Relaxed point defects in Mg3Si2Te6 (P-31c)

Each is one defect in a periodic cell, named by the atoms that it adds and removes. Nearby atoms may have rearranged, and its site needn't be the most stable one. Unless it was free, the lattice is the bulk crystal's, which may come from another functional.

One Mg vacancy (Mg17Si12Te36, charge -1, atomic moments summing to 0.6 μB), relaxed in r2SCAN:
65
Lattice="10.6899 6.1718 0 0 12.3436 0 0 0 14.6645" pbc="T T T"
Mg 3.543 2.142 0.082
Mg 7.209 8.222 0.069
Mg 10.682 10.282 0.117
Mg 10.659 14.34 0.088
Si 3.575 6.137 1.144
Si 10.65 6.185 1.148
Si 7.157 12.389 1.157
Te 6.009 6.13 1.81
Te 2.405 8.272 1.807
Te 5.894 10.285 1.787
Te 2.401 12.286 1.798
Te 5.914 14.471 1.839
Te 9.445 16.406 1.8
Te 2.365 4.089 1.874
Te 9.48 8.245 1.907
Te 9.531 12.293 1.893
Mg 3.575 10.298 3.654
Mg 7.136 16.451 3.677
Te 1.174 6.19 5.437
Te 8.363 10.287 5.434
Te 1.169 2.1 5.457
Te 4.821 4.128 5.527
Te 8.293 6.146 5.511
Te 4.77 8.314 5.526
Te 1.27 10.251 5.523
Te 4.678 12.348 5.494
Te 8.293 14.455 5.548
Si 3.538 6.207 6.183
Si 0.042 12.349 6.183
Si 7.106 12.302 6.17
Mg 3.482 2.049 7.238
Mg 7.166 8.304 7.248
Mg 10.686 10.302 7.21
Mg 0.066 8.165 7.251
Mg 7.127 4.122 7.385
Mg 3.571 10.295 7.39
Si 3.584 6.189 8.518
Si 0.004 12.341 8.515
Si 7.116 12.367 8.503
Te 2.353 4.073 9.133
Te 9.462 8.271 9.149
Te 9.55 12.333 9.148
Te 5.839 14.439 9.145
Te 9.523 16.369 9.129
Te 6.011 6.212 9.165
Te 2.345 8.261 9.21
Te 5.935 10.25 9.182
Te 2.421 12.347 9.214
Mg 3.528 2.082 11
Mg 7.147 8.25 10.997
Mg 10.682 14.366 10.991
Te 4.778 4.083 12.775
Te 8.272 6.193 12.792
Te 1.193 10.207 12.82
Te 8.353 10.251 12.835
Te 8.344 14.431 12.813
Te 1.201 2.105 12.858
Te 1.141 6.193 12.855
Te 4.824 8.273 12.854
Te 4.677 12.431 12.858
Si 3.582 6.175 13.477
Si 7.112 12.342 13.488
Si 10.689 18.492 13.478
Mg 7.117 4.116 14.606
Mg 3.561 10.295 14.611

One Si vacancy (Mg18Si11Te36, charge +2), loosely relaxed in r2SCAN:
65
Lattice="10.6899 6.1718 0 0 12.3436 0 0 0 14.6645" pbc="T T T"
Mg 0.014 8.164 0.027
Mg 3.668 14.412 0.067
Si 3.517 6.168 1.138
Si 7.112 12.357 1.193
Te 10.548 6.428 1.455
Te 2.265 4.047 1.805
Te 5.966 6.145 1.784
Te 2.358 8.274 1.808
Te 5.787 10.317 1.849
Te 2.637 12.128 1.77
Te 9.556 12.163 1.808
Te 9.325 16.31 1.842
Te 6.001 14.492 1.893
Mg 7.115 4.177 3.805
Mg 3.524 10.242 3.826
Mg 0.098 4.381 3.885
Te 1.187 2.15 5.456
Te 4.756 4.13 5.499
Te 8.244 6.258 5.484
Te 1.183 10.306 5.521
Te 8.373 10.294 5.498
Te 4.691 12.38 5.504
Te 8.322 14.481 5.541
Te 1.161 6.322 5.565
Te 4.793 8.319 5.55
Si 3.582 6.225 6.221
Si 10.661 6.232 6.171
Si 7.112 12.367 6.179
Mg 3.561 2.086 7.304
Mg 0.006 4.194 7.38
Mg 7.088 4.161 7.363
Mg 7.138 8.288 7.351
Mg 3.553 10.328 7.39
Mg 10.639 14.479 7.369
Si 10.681 6.244 8.508
Si 7.119 12.389 8.514
Si 3.564 6.229 8.553
Te 2.359 4.1 9.159
Te 5.995 6.205 9.202
Te 2.31 8.321 9.186
Te 9.478 8.336 9.189
Te 5.919 10.287 9.195
Te 2.409 12.384 9.182
Te 9.532 12.378 9.206
Te 5.886 14.475 9.167
Te 9.432 16.505 9.174
Mg 3.57 2.068 10.938
Mg 7.162 8.271 10.935
Mg 10.606 14.492 10.906
Te 1.137 6.265 12.711
Te 4.668 8.255 12.672
Te 4.745 4.054 12.788
Te 4.707 12.395 12.839
Te 1.255 2.085 12.946
Te 8.223 6.266 12.906
Te 1.108 10.275 12.859
Te 8.369 14.4 12.865
Te 8.286 10.144 12.99
Si 3.53 6.143 13.459
Si 10.641 6.208 13.512
Si 7.12 12.325 13.522
Mg 0.098 4.331 14.431
Mg 3.536 10.207 14.484
Mg 7.069 4.105 14.563
Mg 6.744 8.279 14.6

One Si vacancy (Mg18Si11Te36, charge -2), loosely relaxed in r2SCAN:
65
Lattice="10.6899 6.1718 0 0 12.3436 0 0 0 14.6645" pbc="T T T"
Mg 3.537 2.043 0.03
Si 10.682 6.174 0.002
Mg 7.171 8.217 0.059
Mg 10.658 14.444 0.068
Si 7.123 12.343 1.106
Si 3.569 6.197 1.234
Te 9.596 8.165 1.593
Te 2.26 12.314 1.583
Te 9.515 16.55 1.643
Te 5.911 10.249 1.801
Te 9.538 12.308 1.81
Te 5.902 14.419 1.831
Te 2.379 4.081 1.873
Te 5.986 6.17 1.887
Te 2.327 8.271 1.895
Mg 10.621 10.129 3.481
Mg 3.471 10.445 3.473
Mg 7.29 16.439 3.489
Te 1.147 2.139 5.526
Te 4.848 4.108 5.506
Te 1.147 6.119 5.494
Te 8.266 6.116 5.493
Te 4.709 8.309 5.519
Te 1.295 10.284 5.514
Te 8.392 10.253 5.49
Te 4.692 12.319 5.48
Te 8.309 14.472 5.503
Si 7.123 12.335 6.134
Si 3.564 6.166 6.188
Si 10.684 18.508 6.166
Mg 3.574 2.079 7.26
Mg 0.024 8.201 7.255
Mg 7.099 8.217 7.252
Mg 3.592 10.3 7.414
Mg 10.668 10.315 7.41
Mg 7.117 16.439 7.405
Si 0.007 0.008 8.498
Si 3.569 6.183 8.531
Si 7.128 12.35 8.477
Te 5.982 10.208 9.149
Te 9.545 16.376 9.139
Te 2.383 4.047 9.163
Te 5.999 6.198 9.187
Te 9.397 8.233 9.151
Te 2.299 8.265 9.176
Te 2.425 12.401 9.173
Te 9.544 12.399 9.172
Te 5.845 14.408 9.158
Mg 3.403 2.081 11.176
Mg 7.22 8.077 11.19
Mg 0.073 8.394 11.186
Te 4.793 4.104 12.834
Te 8.363 10.25 12.772
Te 4.704 12.348 12.778
Te 8.313 14.441 12.793
Te 1.152 6.212 12.855
Te 4.784 8.267 12.866
Te 1.181 1.959 13.027
Te 8.421 6.203 13.071
Te 1.099 10.362 13.078
Si 7.122 12.326 13.43
Si 3.567 6.177 13.559
Mg 0.035 4.075 14.596
Mg 7.157 4.135 14.634
Mg 3.526 10.299 14.606

One Si vacancy (Mg18Si11Te36, charge -4), loosely relaxed in r2SCAN:
65
Lattice="10.6899 6.1718 0 0 12.3436 0 0 0 14.6645" pbc="T T T"
Si 0.002 0.004 -0.001
Mg 7.288 8.183 0.077
Mg 3.472 14.316 0.072
Mg 10.641 14.532 0.058
Si 7.12 12.337 1.077
Si 3.572 6.199 1.262
Te 9.602 8.251 1.725
Te 5.935 10.222 1.73
Te 2.353 12.29 1.721
Te 9.443 16.51 1.718
Te 9.537 12.362 1.762
Te 5.881 14.406 1.778
Te 2.376 4.087 1.908
Te 5.997 6.158 1.911
Te 2.319 8.271 1.929
Mg 10.55 10.216 3.433
Mg 3.572 10.465 3.411
Mg 7.263 16.352 3.436
Te 1.142 2.142 5.524
Te 4.851 4.098 5.503
Te 1.133 6.122 5.494
Te 8.27 6.111 5.485
Te 4.722 8.316 5.511
Te 1.299 10.287 5.504
Te 8.38 10.266 5.511
Te 4.714 12.323 5.497
Te 8.304 14.458 5.522
Si 3.563 6.168 6.142
Si 7.126 12.336 6.192
Si 10.687 18.508 6.167
Mg 3.55 2.065 7.261
Mg 0.028 8.232 7.256
Mg 7.117 8.2 7.258
Mg 3.573 10.316 7.407
Mg 10.665 10.284 7.41
Mg 7.14 16.451 7.404
Si 0.005 0.009 8.498
Si 3.566 6.18 8.473
Si 7.128 12.348 8.523
Te 2.388 4.058 9.144
Te 9.549 16.375 9.141
Te 5.978 6.193 9.17
Te 2.313 8.25 9.156
Te 9.392 8.229 9.161
Te 5.969 10.2 9.155
Te 2.422 12.405 9.18
Te 9.558 12.395 9.172
Te 5.839 14.417 9.161
Mg 3.43 2.166 11.229
Mg 0.139 8.304 11.232
Mg 7.119 8.056 11.254
Te 8.374 10.248 12.737
Te 4.694 12.363 12.756
Te 8.315 14.433 12.759
Te 1.25 2.015 12.946
Te 4.811 4.114 12.885
Te 1.156 6.16 12.904
Te 8.339 6.231 12.946
Te 4.757 8.299 12.937
Te 1.091 10.269 12.938
Si 7.12 12.321 13.403
Si 3.572 6.183 13.588
Mg 0.051 3.991 14.607
Mg 7.219 4.205 14.593
Mg 3.402 10.337 14.588

One Si vacancy (Mg18Si11Te36, charge +1, atomic moments summing to 0.5 μB), relaxed in r2SCAN:
65
Lattice="10.6899 6.1718 0 0 12.3436 0 0 0 14.6645" pbc="T T T"
Mg 10.626 14.38 0.082
Si 3.481 6.231 1.164
Si 7.102 12.289 1.166
Te 10.555 6.447 1.595
Te 2.273 4.084 1.796
Te 5.924 6.106 1.783
Te 9.551 12.136 1.778
Te 2.74 12.447 1.831
Te 9.097 16.228 1.766
Te 2.294 8.331 1.86
Te 5.955 10.163 1.867
Te 5.897 14.374 1.875
Mg 7.083 4.095 3.739
Mg 3.589 10.343 3.676
Mg 0.102 4.367 3.836
Te 1.172 2.166 5.472
Te 4.774 4.124 5.514
Te 8.248 6.217 5.462
Te 4.772 8.329 5.524
Te 1.233 10.323 5.475
Te 8.399 10.302 5.511
Te 4.721 12.368 5.516
Te 8.326 14.485 5.548
Te 1.158 6.298 5.564
Si 10.666 6.22 6.144
Si 3.585 6.227 6.203
Si 7.135 12.369 6.199
Mg 3.563 2.086 7.29
Mg 7.139 8.268 7.302
Mg 10.669 14.49 7.341
Mg 0.004 4.19 7.396
Mg 7.108 4.157 7.371
Mg 3.569 10.33 7.369
Si 3.566 6.235 8.538
Si 10.686 6.246 8.482
Si 7.135 12.382 8.531
Te 2.37 4.1 9.151
Te 5.996 6.219 9.189
Te 2.319 8.33 9.179
Te 9.454 8.32 9.166
Te 5.947 10.259 9.172
Te 2.415 12.388 9.157
Te 9.551 12.402 9.209
Te 5.881 14.468 9.167
Te 9.472 16.492 9.165
Mg 3.554 2.051 10.952
Mg 7.151 8.248 10.983
Mg 10.645 14.519 10.969
Te 1.113 6.296 12.746
Te 4.659 8.305 12.733
Te 4.717 4.108 12.757
Te 4.715 12.341 12.774
Te 8.327 14.389 12.827
Te 1.224 2.07 12.91
Te 8.246 6.236 12.922
Te 8.312 10.134 12.938
Te 1.12 10.291 12.984
Si 3.506 6.202 13.485
Si 7.117 12.293 13.493
Si 10.642 6.216 13.685
Mg 0.109 4.282 14.431
Mg 6.988 4.069 14.545
Mg 6.823 8.204 14.588
Mg 3.646 14.426 14.621
Mg 3.572 10.314 14.66

One Si vacancy (Mg18Si11Te36, charge -1, atomic moments summing to 0.6 μB), relaxed in r2SCAN:
65
Lattice="10.6899 6.1718 0 0 12.3436 0 0 0 14.6645" pbc="T T T"
Si 0.006 12.344 0.005
Mg 3.568 14.369 0.046
Mg 0.004 8.241 0.057
Mg 7.153 8.231 0.053
Si 7.135 12.34 1.107
Si 3.569 6.179 1.234
Te 9.589 8.132 1.597
Te 2.25 12.28 1.621
Te 9.523 16.567 1.647
Te 2.357 4.064 1.848
Te 5.907 10.257 1.803
Te 9.548 12.312 1.825
Te 5.933 14.43 1.835
Te 5.994 6.16 1.872
Te 2.345 8.262 1.897
Mg 10.633 10.127 3.526
Mg 3.503 10.408 3.54
Mg 7.268 16.462 3.559
Te 1.156 2.136 5.527
Te 4.838 4.107 5.506
Te 1.146 6.123 5.49
Te 8.266 6.13 5.496
Te 4.722 8.304 5.518
Te 1.283 10.277 5.511
Te 8.384 10.251 5.487
Te 4.693 12.331 5.475
Te 8.319 14.47 5.503
Si 7.124 12.337 6.133
Si 3.561 6.168 6.188
Si 10.687 18.509 6.166
Mg 3.575 2.08 7.267
Mg 0.026 8.201 7.265
Mg 7.101 8.22 7.264
Mg 3.59 10.298 7.4
Mg 10.665 10.318 7.4
Mg 7.116 16.437 7.398
Si 0.007 0.007 8.499
Si 3.568 6.179 8.533
Si 7.133 12.352 8.478
Te 5.971 10.217 9.146
Te 9.534 16.383 9.139
Te 2.371 4.047 9.163
Te 5.999 6.185 9.19
Te 9.408 8.239 9.151
Te 2.308 8.265 9.176
Te 2.427 12.388 9.17
Te 9.548 12.394 9.176
Te 5.851 14.41 9.161
Mg 3.423 2.056 11.106
Mg 7.188 8.111 11.125
Mg 0.059 8.39 11.137
Te 4.759 4.087 12.83
Te 1.143 6.207 12.84
Te 8.348 10.255 12.767
Te 4.702 12.362 12.795
Te 8.334 14.455 12.815
Te 4.78 8.262 12.863
Te 1.163 1.958 13.015
Te 8.449 6.246 13.055
Te 1.1 10.383 13.063
Si 7.126 12.339 13.432
Si 3.556 6.176 13.559
Mg 7.122 4.15 14.62
Mg 3.534 10.291 14.613
Mg 10.684 10.279 14.61

One Si vacancy (Mg18Si11Te36, charge -3, atomic moments summing to 0.5 μB), relaxed in r2SCAN:
65
Lattice="10.6899 6.1718 0 0 12.3436 0 0 0 14.6645" pbc="T T T"
Si 0 0.002 0.001
Mg 7.221 8.201 0.071
Mg 3.505 14.357 0.051
Mg 10.655 14.484 0.063
Si 7.122 12.338 1.091
Si 3.57 6.196 1.248
Te 2.312 12.302 1.643
Te 9.598 8.209 1.651
Te 9.475 16.526 1.674
Te 5.918 10.238 1.769
Te 9.537 12.337 1.788
Te 5.892 14.411 1.801
Te 2.374 4.084 1.891
Te 5.991 6.161 1.897
Te 2.328 8.272 1.91
Mg 3.515 10.466 3.44
Mg 10.577 10.166 3.456
Mg 7.281 16.39 3.462
Te 1.143 2.143 5.522
Te 4.848 4.105 5.507
Te 1.141 6.118 5.494
Te 8.268 6.112 5.486
Te 4.714 8.315 5.514
Te 1.298 10.288 5.509
Te 8.383 10.258 5.495
Te 4.7 12.324 5.484
Te 8.312 14.465 5.509
Si 3.563 6.169 6.169
Si 7.124 12.337 6.157
Si 10.684 18.51 6.166
Mg 3.559 2.074 7.26
Mg 0.031 8.217 7.256
Mg 7.106 8.204 7.254
Mg 3.586 10.312 7.411
Mg 10.661 10.299 7.41
Mg 7.131 16.442 7.405
Si 0.006 0.007 8.499
Si 3.567 6.18 8.507
Si 7.128 12.349 8.495
Te 9.548 16.373 9.142
Te 2.38 4.051 9.157
Te 5.99 6.193 9.181
Te 9.393 8.229 9.155
Te 2.311 8.259 9.17
Te 5.978 10.203 9.151
Te 2.423 12.404 9.179
Te 9.55 12.399 9.172
Te 5.842 14.412 9.158
Mg 3.41 2.127 11.204
Mg 7.176 8.054 11.224
Mg 0.116 8.354 11.209
Te 8.363 10.247 12.757
Te 4.7 12.358 12.77
Te 8.321 14.437 12.777
Te 4.799 4.108 12.865
Te 1.154 6.185 12.879
Te 4.775 8.283 12.897
Te 1.215 1.993 12.992
Te 8.38 6.219 13.021
Te 1.095 10.311 13.013
Si 7.122 12.325 13.416
Si 3.57 6.182 13.573
Mg 0.038 4.038 14.603
Mg 7.186 4.164 14.614
Mg 3.47 10.318 14.595

One Te vacancy (Mg18Si12Te35, charge +2), relaxed in r2SCAN:
65
Lattice="10.6899 6.1718 0 0 12.3436 0 0 0 14.6645" pbc="T T T"
Mg 10.629 14.39 0.045
Mg 7.02 16.326 0.03
Mg 6.994 8.387 0.141
Si 9.817 6.258 0.703
Si 3.55 6.222 1.129
Si 7.066 12.403 1.213
Te 2.287 4.125 1.785
Te 5.975 6.139 1.779
Te 2.376 8.372 1.796
Te 9.388 8.396 1.824
Te 5.699 10.375 1.821
Te 9.495 12.333 1.879
Te 5.771 14.442 1.93
Te 9.45 16.453 1.871
Mg 7.09 4.128 3.715
Mg 0.062 4.199 3.798
Mg 3.717 10.059 3.9
Te 1.231 2.096 5.502
Te 4.814 4.039 5.521
Te 1.193 6.203 5.514
Te 8.302 6.156 5.507
Te 1.276 10.248 5.476
Te 8.39 10.23 5.5
Te 4.71 12.297 5.489
Te 8.34 14.439 5.5
Te 4.875 8.183 5.588
Si 3.604 6.114 6.217
Si 0.034 12.328 6.168
Si 7.142 12.318 6.15
Mg 0.015 8.215 7.309
Mg 3.58 14.355 7.318
Mg 0.035 4.113 7.368
Mg 7.222 8.201 7.359
Mg 3.595 10.247 7.387
Mg 7.154 16.435 7.367
Si 3.612 6.152 8.548
Si 0.045 12.323 8.508
Si 7.151 12.334 8.487
Te 2.383 4.048 9.168
Te 6.048 6.138 9.208
Te 2.356 8.237 9.171
Te 9.521 8.239 9.22
Te 5.951 10.229 9.15
Te 2.459 12.302 9.191
Te 9.567 12.314 9.17
Te 5.916 14.408 9.164
Te 9.512 16.396 9.172
Mg 7.153 8.266 10.916
Mg 3.575 14.382 10.925
Mg 10.685 14.355 10.913
Te 4.836 4.145 12.687
Te 4.854 8.201 12.75
Te 1.292 2.17 12.843
Te 1.108 6.236 12.833
Te 1.268 10.163 12.806
Te 8.31 14.439 12.848
Te 8.244 10.242 12.867
Te 8.397 6.192 13
Te 4.615 12.444 12.952
Si 0.255 12.33 13.39
Si 3.548 6.168 13.454
Si 7.071 12.361 13.542
Mg 3.694 10.105 14.423
Mg 3.7 2.341 14.569
Mg 10.611 10.36 14.616

One Te vacancy (Mg18Si12Te35, charge -2), loosely relaxed in r2SCAN:
65
Lattice="10.6899 6.1718 0 0 12.3436 0 0 0 14.6645" pbc="T T T"
Mg 7.111 8.134 0.04
Mg 0.024 8.377 0.08
Si 7.219 12.364 1.178
Si 0.355 12.313 1.375
Si 3.291 6.262 1.719
Te 9.446 8.188 1.689
Te 2.36 9.086 1.681
Te 9.356 16.478 1.699
Te 2.316 3.688 1.809
Te 5.922 6.164 1.843
Te 5.972 10.281 1.769
Te 9.641 12.327 1.849
Te 5.858 14.382 1.84
Mg 10.654 10.053 3.433
Mg 7.126 4.167 3.494
Mg 3.786 10.233 3.677
Te 1.143 6.124 5.414
Te 1.146 2.103 5.521
Te 4.825 4.075 5.488
Te 8.276 6.145 5.479
Te 4.754 8.266 5.549
Te 1.273 10.28 5.483
Te 8.366 10.253 5.489
Te 4.684 12.309 5.493
Te 8.285 14.459 5.48
Si 3.538 6.136 6.135
Si 7.12 12.332 6.152
Si 10.682 18.488 6.188
Mg 0.012 8.214 7.203
Mg 3.533 2.071 7.265
Mg 7.146 8.209 7.278
Mg 10.67 10.304 7.34
Mg 7.134 4.123 7.351
Mg 3.535 10.274 7.404
Si 3.561 6.166 8.47
Si 10.679 6.168 8.514
Si 7.108 12.345 8.493
Te 2.355 4.056 9.139
Te 2.279 8.22 9.142
Te 9.54 12.375 9.138
Te 5.845 14.428 9.149
Te 9.512 16.364 9.113
Te 5.982 6.171 9.155
Te 9.424 8.254 9.163
Te 5.943 10.21 9.156
Te 2.421 12.376 9.162
Mg 3.512 2.119 11.048
Mg 7.142 8.169 11.078
Mg 10.678 14.371 11.092
Te 1.207 10.269 12.686
Te 1.189 2.046 12.78
Te 8.318 6.172 12.82
Te 8.34 10.237 12.783
Te 8.316 14.468 12.821
Te 4.683 4.173 12.892
Te 4.799 8.123 12.87
Te 4.723 12.42 12.854
Te 1.107 6.253 13.014
Si 7.186 12.342 13.506
Si 0.033 12.291 13.68
Si 3.476 6.187 13.957
Mg 3.751 10.238 14.349
Mg 3.58 2.143 14.565
Mg 0.04 4.017 14.649
Mg 7.034 4.205 14.628

One Te vacancy (Mg18Si12Te35, charge +1, atomic moments summing to 0.5 μB), loosely relaxed in r2SCAN:
65
Lattice="10.6899 6.1718 0 0 12.3436 0 0 0 14.6645" pbc="T T T"
Mg 10.632 14.405 0.045
Mg 7.109 16.41 -0.001
Mg 7.15 8.256 0.057
Si 9.551 6.236 0.842
Si 3.602 6.232 1.148
Si 7.073 12.388 1.197
Te 2.321 4.157 1.807
Te 6.043 6.148 1.773
Te 2.406 8.371 1.817
Te 5.746 10.321 1.767
Te 9.492 8.48 1.894
Te 9.499 12.36 1.869
Te 5.785 14.441 1.892
Te 9.523 16.352 1.972
Mg 7.134 16.419 3.665
Mg 0.045 4.203 3.763
Mg 3.774 10.06 3.848
Te 1.238 2.102 5.498
Te 4.826 4.041 5.508
Te 8.31 6.141 5.497
Te 1.182 6.203 5.499
Te 8.384 10.243 5.512
Te 1.305 10.257 5.467
Te 4.717 12.289 5.497
Te 8.332 14.433 5.522
Te 4.866 8.186 5.594
Si 3.594 6.107 6.199
Si 0.045 12.329 6.154
Si 7.14 12.318 6.184
Mg 0.023 8.223 7.298
Mg 7.224 8.191 7.343
Mg 3.572 14.358 7.31
Mg 0.026 4.12 7.36
Mg 3.598 10.253 7.394
Mg 7.146 16.437 7.375
Si 3.598 6.148 8.529
Si 0.048 12.324 8.493
Si 7.146 12.344 8.517
Te 9.529 16.386 9.147
Te 2.375 4.043 9.162
Te 6.022 6.135 9.192
Te 2.348 8.239 9.163
Te 9.534 8.254 9.174
Te 5.961 10.22 9.163
Te 2.455 12.311 9.195
Te 9.571 12.342 9.179
Te 5.884 14.411 9.179
Mg 7.19 8.247 10.917
Mg 3.519 2.046 10.979
Mg 0.012 8.226 10.975
Te 8.291 6.171 12.65
Te 4.804 4.128 12.72
Te 4.845 8.219 12.736
Te 1.123 6.242 12.849
Te 8.28 10.251 12.849
Te 8.304 14.444 12.843
Te 1.251 2.111 12.946
Te 1.188 10.23 12.888
Te 4.615 12.446 12.952
Si 3.565 6.187 13.47
Si 10.688 6.178 13.488
Si 7.079 12.354 13.529
Mg 3.673 10.109 14.412
Mg 3.672 2.329 14.603
Mg 10.649 10.357 14.629

One Te vacancy (Mg18Si12Te35, charge -1, atomic moments summing to 0.5 μB), relaxed in r2SCAN:
65
Lattice="10.6899 6.1718 0 0 12.3436 0 0 0 14.6645" pbc="T T T"
Mg 7.158 8.19 0.034
Mg 10.648 14.505 0.084
Si 7.128 12.377 1.18
Si 3.472 6.234 1.375
Si 0.388 12.352 1.368
Te 9.508 8.227 1.739
Te 9.42 16.497 1.746
Te 2.301 3.904 1.819
Te 5.982 6.183 1.831
Te 2.367 8.654 1.785
Te 5.865 10.286 1.766
Te 9.553 12.323 1.838
Te 5.835 14.436 1.845
Mg 10.616 10.144 3.531
Mg 7.168 16.475 3.558
Mg 3.722 10.184 3.711
Te 1.144 6.134 5.436
Te 1.17 2.102 5.504
Te 4.825 4.068 5.491
Te 8.272 6.138 5.492
Te 8.361 10.242 5.496
Te 1.272 10.275 5.475
Te 4.682 12.302 5.483
Te 8.296 14.448 5.492
Te 4.77 8.247 5.558
Si 3.547 6.126 6.157
Si -0.001 12.323 6.172
Si 7.113 12.325 6.152
Mg 0.015 8.206 7.23
Mg 3.543 2.054 7.273
Mg 7.148 8.201 7.299
Mg 10.681 10.298 7.343
Mg 3.552 10.263 7.398
Mg 7.122 16.448 7.365
Si 3.564 6.158 8.492
Si 0.002 12.331 8.503
Si 7.115 12.339 8.491
Te 2.354 4.049 9.146
Te 2.293 8.225 9.149
Te 9.542 12.365 9.149
Te 9.512 16.367 9.124
Te 5.989 6.161 9.166
Te 9.448 8.248 9.158
Te 5.944 10.211 9.162
Te 2.426 12.351 9.168
Te 5.85 14.411 9.159
Mg 3.505 2.073 11.023
Mg 7.173 8.189 11.031
Mg 10.676 14.398 11.053
Te 1.204 2.092 12.822
Te 4.754 4.152 12.8
Te 8.326 6.204 12.841
Te 4.815 8.196 12.812
Te 1.181 10.264 12.791
Te 8.307 10.262 12.809
Te 8.299 14.45 12.831
Te 1.107 6.261 12.94
Te 4.634 12.417 12.917
Si 7.103 12.349 13.512
Si 3.528 6.191 13.671
Si 0.033 12.341 13.697
Mg 3.632 10.18 14.447
Mg 3.575 2.229 14.593
Mg 7.104 4.188 14.628
Mg 10.681 10.247 14.643

One interstitial Si atom (Mg18Si13Te36, charge +4), relaxed in r2SCAN:
67
Lattice="10.6899 6.1718 0 0 12.3436 0 0 0 14.6645" pbc="T T T"
Mg 0.001 8.241 0.03
Mg 7.145 8.239 0
Si 3.629 6.192 1.184
Si 10.666 6.258 1.228
Si 7.102 12.3 1.192
Te 6.039 6.158 1.845
Te 2.357 8.267 1.822
Te 5.9 10.21 1.844
Te 9.508 16.451 1.829
Te 2.39 4.05 1.907
Te 9.438 8.327 1.886
Te 2.453 12.399 1.936
Te 9.519 12.379 1.863
Te 5.853 14.438 1.904
Mg 7.243 4.185 3.65
Mg 3.577 10.142 3.665
Mg 10.591 10.357 3.665
Si 3.587 14.38 3.663
Te 1.274 2.071 5.418
Te 4.742 4.016 5.387
Te 4.697 12.388 5.387
Te 1.064 6.183 5.466
Te 8.286 6.155 5.512
Te 4.767 8.212 5.505
Te 1.27 10.199 5.481
Te 8.313 10.233 5.472
Te 8.344 14.478 5.475
Si 3.478 6.138 6.108
Si 0.037 12.27 6.139
Si 7.168 12.375 6.125
Mg 0.017 8.239 7.319
Mg 7.128 8.19 7.311
Mg 3.462 10.153 7.443
Mg 10.621 10.414 7.432
Mg 3.559 14.363 7.431
Mg 7.265 16.414 7.434
Si 0.047 0.035 8.491
Si 3.572 6.091 8.461
Si 7.076 12.356 8.47
Te 2.311 4.029 9.144
Te 5.987 6.115 9.124
Te 9.461 8.274 9.131
Te 5.902 10.22 9.095
Te 2.319 8.147 9.186
Te 2.447 12.294 9.199
Te 9.476 12.375 9.221
Te 5.898 14.454 9.159
Te 9.573 16.412 9.158
Mg 7.117 8.202 10.945
Mg 3.551 2.06 10.997
Mg 10.67 14.422 11.069
Te 1.204 2.139 12.839
Te 4.806 4.075 12.802
Te 8.338 6.258 12.84
Te 4.795 8.202 12.799
Te 8.299 10.302 12.766
Te 4.68 12.348 12.823
Te 1.118 6.185 12.877
Te 1.253 10.259 12.871
Te 8.319 14.484 12.895
Si 3.551 6.125 13.502
Si 0.063 12.364 13.538
Si 7.088 12.378 13.508
Mg 3.573 2.087 14.547
Mg 7.165 4.267 14.555
Mg 3.672 10.194 14.557
Mg 10.549 10.266 14.596

One interstitial Si atom (Mg18Si13Te36, charge -2), relaxed in r2SCAN:
67
Lattice="10.6899 6.1718 0 0 12.3436 0 0 0 14.6645" pbc="T T T"
Mg 7.194 8.315 0.044
Mg 0.05 8.383 0.064
Si 3.649 6.29 1.137
Si 7.158 12.384 1.055
Te 2.8 12.43 1.405
Te 9.585 12.443 1.739
Te 6.003 14.534 1.708
Si 0.215 0.21 1.814
Te 2.422 4.216 1.782
Te 6.052 6.195 1.835
Te 2.419 8.391 1.809
Te 9.533 8.545 1.782
Te 5.957 10.31 1.773
Te 9.482 16.518 1.868
Mg 10.645 10.489 3.587
Mg 7.157 16.368 3.644
Mg 3.073 10.655 3.704
Si 1.106 12.498 4.146
Te 1.298 2.47 5.215
Te 8.289 10.206 5.446
Te 8.068 5.946 5.547
Te 4.673 8.209 5.491
Te 4.591 12.288 5.485
Te 4.8 4.057 5.551
Te 8.231 14.335 5.581
Te 1.065 6.061 5.683
Te 1.057 9.624 5.721
Si 10.531 17.989 5.92
Si 3.525 6.108 6.249
Si 7.02 12.241 6.184
Mg 3.461 2.063 7.176
Mg 7.018 8.136 7.22
Mg 3.465 10.166 7.347
Mg 10.562 10.196 7.354
Mg 7.056 16.356 7.438
Mg 10.522 14.173 7.568
Si 10.653 18.374 8.24
Si 7.052 12.252 8.513
Si 3.532 6.116 8.587
Te 9.396 8.109 8.959
Te 2.349 12.335 8.998
Te 5.891 10.116 9.136
Te 5.786 14.345 9.137
Te 2.306 3.985 9.174
Te 5.956 6.117 9.239
Te 9.42 16.392 9.248
Te 2.334 8.196 9.316
Te 9.445 12.197 9.31
Mg 3.511 2.058 11.002
Mg 7.222 8.185 10.996
Mg 0.032 8.319 11.075
Te 4.851 4.166 12.734
Te 4.784 12.402 12.665
Te 1.225 2.13 12.833
Te 1.194 6.292 12.84
Te 4.875 8.315 12.79
Te 8.398 10.272 12.76
Te 8.403 14.506 12.805
Te 1.188 10.349 12.912
Te 8.384 6.303 12.959
Si 7.179 12.38 13.382
Si 3.632 6.245 13.468
Si 0.081 0.093 13.949
Mg 3.63 2.265 14.531
Mg 3.652 10.276 14.483
Mg 0.104 4.202 14.577
Mg 7.219 4.232 14.602
